Relaxed surfaces of CsTa8N20Si8 (P-6m2)

Miller indices refer to the conventional cell with roughly a = 5.9 Å, c = 15.6 Å. A slab's termination, or an adsorbate's site, needn't be the most stable one. Unless it was free, the lattice is the bulk crystal's, which may come from another functional.

A (10-11) slab (3 Cs, 60 N, 24 Si and 24 Ta atoms, net moment 2.7 μB), relaxed in r2SCAN+rVV10 with the first 55 atoms held:
111
Lattice="5.8771 0 0 2.9386 16.3938 0 0 0 32.1814" pbc="T T F"
N 2.939 16.319 12.806
N 5.877 16.33 12.81
Si 4.411 8.795 13.028
Si 7.343 8.795 13.028
Ta 2.939 11.877 13.14
Ta 5.877 11.875 13.137
Si 5.877 1.542 13.33
Si 2.939 1.559 13.34
N 4.408 10.411 13.554
N 7.346 10.411 13.554
N 2.939 8.007 13.655
N 5.877 8.012 13.663
Ta 2.939 14.59 14.026
Ta 5.877 14.593 14.025
N 1.465 1.804 14.315
N 4.412 1.804 14.315
N 4.408 12.97 14.39
N 7.347 12.97 14.39
N 4.408 15.529 15.225
N 7.346 15.529 15.225
Si 2.939 7.987 15.439
Si 5.877 8.007 15.441
Ta 4.406 11.084 15.56
Ta 7.348 11.084 15.56
Si 1.473 0.75 15.755
Si 4.404 0.75 15.755
Cs 5.877 4.246 16.002
N 2.939 9.61 15.969
N 5.877 9.621 15.973
N 1.465 7.214 16.082
N 4.412 7.214 16.082
Ta 4.406 13.802 16.447
Ta 7.348 13.802 16.447
N 2.939 1.008 16.729
N 5.877 1.016 16.727
N 2.939 12.18 16.809
N 5.877 12.18 16.809
N 2.939 14.75 17.648
N 5.877 14.738 17.644
Si 1.473 7.215 17.866
Si 4.404 7.215 17.866
Ta 2.939 10.295 17.976
Ta 5.877 10.297 17.978
Si 2.939 16.373 18.178
Si 5.877 16.356 18.168
N 4.408 8.831 18.392
N 7.346 8.831 18.392
N 2.939 6.432 18.501
N 5.877 6.427 18.494
Ta 2.939 13.013 18.863
Ta 5.877 13.01 18.865
N 1.474 0.223 19.153
N 4.403 0.223 19.153
N 4.408 11.39 19.228
N 7.346 11.39 19.228
Si 4.408 10.29 8.184
Si 7.346 10.29 8.184
Ta 2.939 13.472 8.334
Ta 5.877 13.475 8.328
N 4.406 12.027 8.46
N 7.348 12.027 8.46
N 2.939 9.611 8.901
N 5.877 9.612 8.898
Ta 2.939 16.158 9.233
Ta 5.877 16.159 9.235
N 4.409 14.575 9.511
N 7.346 14.575 9.511
N 1.471 0.857 10.148
N 4.406 0.857 10.148
Si 2.939 9.597 10.644
Si 5.877 9.577 10.64
Ta 4.409 12.676 10.688
Ta 7.345 12.676 10.688
Si 1.456 2.494 10.883
Si 4.421 2.494 10.883
Cs 2.939 5.824 11.049
N 2.939 11.236 11.116
N 5.877 11.226 11.113
N 4.403 8.815 11.264
N 7.351 8.815 11.264
Ta 4.409 15.417 11.591
Ta 7.345 15.417 11.591
N 5.877 2.542 11.925
N 2.939 2.553 11.913
N 2.939 13.78 11.944
N 5.877 13.78 11.945
N 4.409 13.843 20.162
N 7.345 13.843 20.162
Si 2.939 6.333 20.31
Si 5.877 6.29 20.32
Ta 4.412 9.422 20.532
Ta 7.342 9.422 20.532
Si 4.407 15.588 20.605
Si 7.347 15.588 20.605
N 1.48 5.665 20.782
N 4.397 5.665 20.782
N 2.939 8.128 20.788
N 5.877 8.117 20.78
N 2.939 10.754 21.465
N 5.877 10.751 21.466
N 2.939 15.815 21.471
N 5.877 15.822 21.472
Ta 4.407 12.304 21.602
Ta 7.347 12.304 21.602
Cs 2.939 3.071 21.688
N 2.939 13.208 22.577
N 5.877 13.206 22.578
Si 2.939 14.963 23.085
Si 5.877 14.958 23.087
N 4.408 15.273 23.817
N 7.346 15.273 23.817

A (20-21) slab (5 Cs, 100 N, 40 Si and 40 Ta atoms, net moment 7.9 μB), relaxed in r2SCAN+rVV10 with the first 98 atoms held:
185
Lattice="5.8771 0 0 2.9386 31.5802 0 0 0 31.6447" pbc="T T F"
Si 1.466 3.377 12.481
Si 4.411 3.377 12.481
Si 2.939 19.168 12.475
Si 5.877 19.186 12.482
Ta 5.877 13.149 13.213
Ta 2.939 13.151 13.216
Ta 4.41 28.939 13.216
Ta 7.345 28.939 13.216
N 2.939 3.788 13.4
N 5.877 3.78 13.405
N 4.403 19.577 13.408
N 7.351 19.577 13.408
Si 1.466 10.089 13.577
Si 4.411 10.089 13.577
Si 2.939 25.88 13.571
Si 5.877 25.86 13.572
Ta 1.471 0.18 13.677
Ta 4.406 0.18 13.677
Ta 2.939 15.968 13.676
Ta 5.877 15.971 13.674
N 1.469 11.767 13.849
N 4.408 11.767 13.849
N 5.877 27.545 13.847
N 2.939 27.557 13.849
N 2.939 9.406 14.318
N 5.877 9.412 14.324
N 1.469 14.423 14.283
N 4.408 14.423 14.283
N 4.403 25.195 14.326
N 7.351 25.195 14.326
N 2.939 30.213 14.283
N 5.877 30.213 14.283
N 2.939 1.301 14.719
N 5.877 1.289 14.717
N 4.408 17.079 14.717
N 7.346 17.079 14.717
Cs 2.939 22.25 14.702
Si 2.939 2.986 14.994
Si 5.877 2.967 14.987
Si 4.411 18.757 14.993
Si 7.343 18.757 14.993
Ta 1.471 12.738 15.728
Ta 4.406 12.738 15.728
Ta 2.939 28.531 15.727
Ta 5.877 28.529 15.725
N 1.465 3.377 15.92
N 4.412 3.377 15.92
N 2.939 19.168 15.912
N 5.877 19.16 15.916
Si 2.939 9.66 16.084
Si 5.877 9.68 16.083
Si 4.411 25.469 16.089
Si 7.343 25.469 16.089
Ta 1.471 15.56 16.189
Ta 4.406 15.56 16.189
Ta 2.939 31.348 16.187
Ta 5.877 31.351 16.186
N 2.939 11.345 16.359
N 5.877 11.356 16.361
N 4.408 27.146 16.361
N 7.346 27.146 16.361
N 1.465 8.994 16.837
N 4.412 8.994 16.837
N 2.939 14.013 16.795
N 5.877 14.013 16.795
N 2.939 24.786 16.829
N 5.877 24.792 16.836
N 4.408 29.803 16.795
N 7.347 29.803 16.795
N 1.469 0.879 17.228
N 4.408 0.879 17.228
Cs 5.877 6.049 17.213
N 2.939 16.681 17.23
N 5.877 16.669 17.228
Si 1.473 2.556 17.504
Si 4.404 2.556 17.504
Si 5.877 18.347 17.498
Si 2.939 18.366 17.505
Ta 2.939 12.329 18.236
Ta 5.877 12.331 18.239
Ta 4.406 28.118 18.24
Ta 7.348 28.118 18.24
N 2.939 2.96 18.428
N 5.877 2.968 18.424
N 4.412 18.757 18.431
N 7.342 18.757 18.431
Si 1.473 9.268 18.6
Si 4.404 9.268 18.6
Si 2.939 25.04 18.595
Si 5.877 25.059 18.594
Ta 5.877 15.148 18.699
Ta 2.939 15.151 18.697
Ta 4.406 30.94 18.7
Ta 7.348 30.94 18.7
N 1.469 10.946 18.872
N 4.408 10.946 18.872
N 2.939 26.725 18.87
N 5.877 26.736 18.872
Ta 2.939 13.975 8.226
Ta 5.877 13.974 8.224
Si 1.468 10.809 8.562
Si 4.409 10.809 8.562
N 1.468 12.565 8.551
N 4.409 12.565 8.551
Ta 2.939 16.769 8.666
Ta 5.877 16.768 8.66
N 1.469 15.242 9.202
N 4.408 15.242 9.202
N 5.877 10.248 9.372
N 2.939 10.25 9.374
N 4.406 17.99 9.438
N 7.348 17.99 9.438
Si 4.409 19.666 9.972
Si 7.346 19.666 9.972
Ta 1.468 13.556 10.673
Ta 4.409 13.556 10.673
Ta 2.939 29.342 10.743
Ta 5.877 29.343 10.741
N 2.939 19.94 10.917
N 5.877 19.941 10.915
Si 4.408 26.193 11.046
Si 7.346 26.193 11.046
Si 2.939 10.506 11.101
Si 5.877 10.486 11.101
Ta 4.409 16.398 11.131
Ta 7.345 16.398 11.131
N 4.405 27.949 11.092
N 7.349 27.949 11.092
Ta 2.939 0.522 11.177
Ta 5.877 0.523 11.175
N 2.939 12.196 11.315
N 5.877 12.185 11.315
N 2.939 14.837 11.739
N 5.877 14.836 11.74
N 1.475 9.824 11.832
N 4.403 9.824 11.832
N 2.939 25.637 11.849
N 5.877 25.638 11.847
N 4.408 30.613 11.757
N 7.346 30.613 11.757
N 1.471 1.724 12.006
N 4.406 1.724 12.006
N 2.939 17.483 12.169
N 5.877 17.492 12.171
Cs 2.939 6.85 12.271
N 2.939 29.427 18.976
N 5.877 29.427 18.97
N 1.47 13.684 19.141
N 4.407 13.684 19.141
N 4.415 24.33 19.141
N 7.34 24.33 19.141
N 2.939 8.596 19.193
N 5.877 8.586 19.193
N 2.939 0.414 19.615
N 5.877 0.431 19.611
N 4.409 16.141 19.792
N 7.345 16.141 19.792
Si 2.939 2.119 20.032
Si 5.877 2.143 20.048
Si 4.406 17.885 20.015
Si 7.348 17.885 20.015
Cs 5.877 21.753 20.253
N 1.477 2.56 20.781
N 4.4 2.56 20.781
N 2.939 18.181 20.877
N 5.877 18.19 20.876
Si 2.939 8.327 20.997
Si 5.877 8.292 21.009
Ta 1.468 11.365 20.988
Ta 4.409 11.365 20.988
Ta 1.47 14.507 21.219
Ta 4.408 14.507 21.219
N 1.478 7.66 21.427
N 4.399 7.66 21.427
N 2.939 10.132 21.425
N 5.877 10.123 21.415
N 2.939 12.825 21.357
N 5.877 12.823 21.356
N 2.939 15.49 22.135
N 5.877 15.489 22.135
Cs 2.939 5.01 22.335
Si 2.939 17.279 22.47
Si 5.877 17.277 22.472
N 4.408 17.621 23.208
N 7.346 17.621 23.208

A (11-20) slab (4 Cs, 80 N, 32 Si and 32 Ta atoms, net moment 5.6 μB), relaxed in r2SCAN+rVV10 with the first 56 atoms held:
148
Lattice="10.1795 0 0 0 15.5837 0 0 0 28.1415" pbc="T T F"
N 1.696 0 12.601
N 6.786 0 12.601
Ta 0 1.427 12.601
Ta 5.092 1.43 12.601
N 1.697 2.692 12.601
N 6.786 2.703 12.601
Si 1.701 4.391 12.601
Si 6.786 4.411 12.601
N 3.393 4.939 12.601
N 8.488 4.946 12.601
Cs 0 7.792 12.601
N 3.393 10.645 12.601
N 8.488 10.638 12.601
Si 1.701 11.192 12.601
Si 6.786 11.173 12.601
N 1.697 12.892 12.601
N 6.786 12.88 12.601
Ta 0 14.157 12.601
Ta 5.092 14.154 12.601
N 4.242 0 14.071
N 9.331 0 14.071
Ta 2.544 1.43 14.073
Ta 7.634 1.43 14.069
N 4.241 2.692 14.071
N 9.331 2.692 14.071
Si 4.239 4.391 14.067
Si 9.329 4.391 14.074
N 0.846 4.946 14.066
N 5.935 4.946 14.075
N 0.846 10.638 14.066
N 5.935 10.638 14.075
Si 4.239 11.192 14.067
Si 9.329 11.192 14.074
N 4.241 12.892 14.071
N 9.331 12.892 14.071
Ta 2.544 14.154 14.073
Ta 7.634 14.154 14.069
N 1.697 0 15.54
N 6.786 0 15.54
Ta 0.002 1.43 15.54
Ta 5.09 1.427 15.54
N 1.697 2.703 15.54
N 6.786 2.692 15.54
Si 1.697 4.411 15.54
Si 6.791 4.391 15.54
N 3.398 4.946 15.54
N 8.483 4.939 15.54
Cs 5.09 7.792 15.54
N 3.398 10.638 15.54
N 8.483 10.645 15.54
Si 1.697 11.173 15.54
Si 6.791 11.192 15.54
N 1.697 12.88 15.54
N 6.786 12.892 15.54
Ta 0.002 14.154 15.54
Ta 5.09 14.157 15.54
N 4.123 2.778 8.007
N 4.123 12.806 8.007
Ta 2.738 1.469 8.204
Ta 2.738 14.115 8.204
N 4.118 0 8.333
N 5.905 5.088 8.378
Cs 7.526 7.792 8.352
N 5.905 10.496 8.378
Si 4.484 4.337 8.514
Si 4.484 11.246 8.514
N 1.562 2.71 9.383
N 1.562 12.874 9.383
N 1.625 0 9.608
Ta 5.122 1.476 9.599
Ta 5.122 14.108 9.599
Ta 0.029 1.453 9.748
N 6.739 2.706 9.68
Si 1.68 4.471 9.663
Si 6.857 4.485 9.652
N 3.38 4.882 9.737
N 3.38 10.701 9.737
Si 1.68 11.112 9.663
Si 6.857 11.099 9.652
N 6.739 12.877 9.68
Ta 0.029 14.131 9.748
N 8.43 5.046 9.786
N 8.43 10.538 9.786
N 6.59 0 9.868
Ta 7.524 1.463 11.042
Ta 7.524 14.121 11.042
N 9.323 0 11.084
Ta 2.538 1.432 11.105
N 4.229 2.665 11.1
N 9.318 2.677 11.053
Si 9.275 4.458 11.071
Si 9.275 11.125 11.071
N 4.229 12.919 11.1
N 9.318 12.906 11.053
Ta 2.538 14.152 11.105
N 4.193 0 11.163
Si 4.275 4.421 11.192
N 0.841 4.886 11.154
N 5.923 4.911 11.197
N 0.841 10.697 11.154
N 5.923 10.672 11.197
Si 4.275 11.163 11.192
Si 9.365 4.421 16.95
N 0.833 4.911 16.944
N 0.833 10.672 16.944
Si 9.365 11.163 16.95
N 9.283 0 16.978
Ta 7.628 1.432 17.036
N 9.318 2.665 17.042
N 5.931 4.886 16.988
N 5.931 10.697 16.988
N 9.318 12.919 17.042
Ta 7.628 14.152 17.036
N 4.234 0 17.057
Ta 2.434 1.463 17.099
N 4.228 2.677 17.088
Si 4.186 4.458 17.07
Si 4.186 11.125 17.07
N 4.228 12.906 17.088
Ta 2.434 14.121 17.099
N 1.5 0 18.274
Ta 5.118 1.453 18.393
N 8.47 4.882 18.405
N 3.34 5.046 18.356
N 3.34 10.538 18.356
N 8.47 10.701 18.405
Ta 5.118 14.131 18.393
N 6.714 0 18.534
Ta 0.032 1.476 18.542
N 1.649 2.706 18.461
Si 1.767 4.485 18.489
Si 6.769 4.471 18.479
Si 1.767 11.099 18.489
Si 6.769 11.112 18.479
N 1.649 12.877 18.461
Ta 0.032 14.108 18.542
N 6.652 2.71 18.759
N 6.652 12.874 18.759
Si 9.573 4.337 19.628
Si 9.573 11.246 19.628
N 9.207 0 19.808
N 0.815 5.088 19.763
Cs 2.436 7.792 19.789
N 0.815 10.496 19.763
Ta 7.828 1.469 19.937
Ta 7.828 14.115 19.937
N 9.213 2.778 20.135
N 9.213 12.806 20.135
